Relaxed surfaces of ReB3 (P-6m2)

Miller indices refer to the conventional cell with roughly a = 2.9 Å, c = 4.6 Å. A slab's termination, or an adsorbate's site, needn't be the most stable one. Unless it was free, the lattice is the bulk crystal's, which may come from another functional.

A (10-10) slab (18 B and 6 Re atoms), relaxed in PBEsol with the first 8 atoms held:
24
Lattice="2.9017 0 0 0 4.5641 0 0 0 27.9223" pbc="T T F"
Re 0 0 12.286
B 0 2.282 12.286
B 1.451 1.452 13.123
B 1.451 3.112 13.123
Re 1.451 0 14.799
B 1.451 2.282 14.799
B 0 1.452 15.636
B 0 3.112 15.636
B 0 2.282 7.301
Re 0 0 7.388
B 1.451 1.452 8.047
B 1.451 3.112 8.047
Re 1.451 0 9.765
B 1.451 2.282 9.763
B 0 1.454 10.607
B 0 3.11 10.607
Re 0 0 17.307
B 0 2.282 17.33
B 1.451 1.449 18.143
B 1.451 3.115 18.143
Re 1.451 0 19.816
B 1.451 2.282 19.933
B 0 1.464 20.566
B 0 3.1 20.566

A (10-11) slab (21 B and 7 Re atoms), relaxed in PBEsol with the first 12 atoms held:
28
Lattice="2.9017 0 0 1.4508 5.2101 0 0 0 28.8619" pbc="T T F"
B 1.451 4.785 11.663
B 2.902 3.654 11.996
Re 2.902 1.574 12.763
B 2.902 5.108 12.797
B 2.902 3.573 13.864
B 1.451 2.442 14.198
Re 1.451 0.362 14.965
B 1.451 3.896 14.998
B 1.451 2.361 16.065
B 2.902 1.23 16.399
B 2.902 2.684 17.199
Re 1.451 4.36 17.166
B 2.901 1.843 7.491
B 1.452 0.771 7.597
B 1.451 2.3 8.261
Re 2.902 3.935 8.427
B 1.45 0.773 9.453
B 1.451 4.853 9.781
B 2.901 1.103 10.586
Re 1.451 2.787 10.576
B 2.902 1.139 18.285
B 2.902 5.209 18.6
B 1.451 1.468 19.406
Re 2.902 3.157 19.381
B 2.902 5.05 20.624
B 1.451 3.946 20.903
Re 1.451 1.855 21.463
B 2.902 0.284 21.578

A (20-21) slab (27 B and 9 Re atoms), relaxed in PBEsol with the first 14 atoms held:
36
Lattice="2.9017 0 0 1.4508 9.4677 0 0 0 25.239" pbc="T T F"
B 2.902 2.111 10.711
B 1.451 5.934 10.894
B 2.902 4.911 11.482
Re 1.451 8.134 11.5
B 2.902 6.511 11.922
B 2.902 0.866 12.106
Re 2.902 3.066 12.711
B 2.902 9.312 12.693
B 1.451 1.444 13.133
B 2.902 5.267 13.317
B 1.451 4.244 13.904
Re 2.902 7.467 13.923
B 1.451 5.844 14.345
B 1.451 0.199 14.528
B 2.901 2.131 7.509
B 1.45 1.104 7.869
Re 2.902 4.36 8.013
B 1.451 2.735 8.156
B 2.901 6.592 8.53
B 1.451 5.589 9.02
Re 2.902 8.76 9.132
B 1.451 7.197 9.457
B 1.451 1.524 9.675
B 2.902 0.507 10.26
Re 1.451 3.751 10.292
Re 1.451 2.422 15.123
B 1.451 8.639 15.095
B 2.902 0.795 15.536
B 1.451 4.598 15.827
B 2.901 3.584 16.401
Re 1.451 6.827 16.359
B 2.902 5.201 16.697
B 1.451 8.909 17.229
Re 2.902 1.63 17.447
B 2.902 7.953 17.495
B 1.451 0.155 17.93

A (21-30) slab (33 B and 11 Re atoms), relaxed in PBEsol with the first 16 atoms held:
44
Lattice="4.5641 0 0 0 7.6771 0 0 0 24.3346" pbc="T T F"
B 1.452 6.58 10.426
B 3.112 6.58 10.426
Re 0 3.29 11.059
B 2.282 3.29 11.059
B 1.452 1.645 11.376
B 3.112 1.645 11.376
Re 0 6.032 12.009
B 2.282 6.032 12.009
B 1.452 4.387 12.326
B 3.112 4.387 12.326
Re 0 1.097 12.959
B 2.282 1.097 12.959
B 1.452 7.129 13.275
B 3.112 7.129 13.275
Re 0 3.839 13.909
B 2.282 3.839 13.909
B 2.282 7.58 7.287
Re 0 7.608 7.413
B 1.468 6.099 7.679
B 3.097 6.099 7.679
B 2.282 2.719 8.234
Re 0 2.706 8.321
B 1.448 1.12 8.484
B 3.116 1.12 8.484
B 2.282 5.456 9.136
Re 0 5.461 9.172
B 1.452 3.827 9.46
B 3.112 3.827 9.46
B 2.282 0.55 10.091
Re 0 0.57 10.104
B 1.445 2.192 14.211
B 3.119 2.192 14.211
Re 0 6.567 14.862
B 2.282 6.589 14.879
B 1.454 4.951 15.181
B 3.11 4.951 15.181
Re 0 1.616 15.79
B 2.282 1.539 16
B 1.466 7.657 16.064
B 3.098 7.657 16.064
Re 0 4.285 16.645
B 2.282 4.315 16.73
B 1.462 2.798 16.917
B 3.102 2.798 16.917
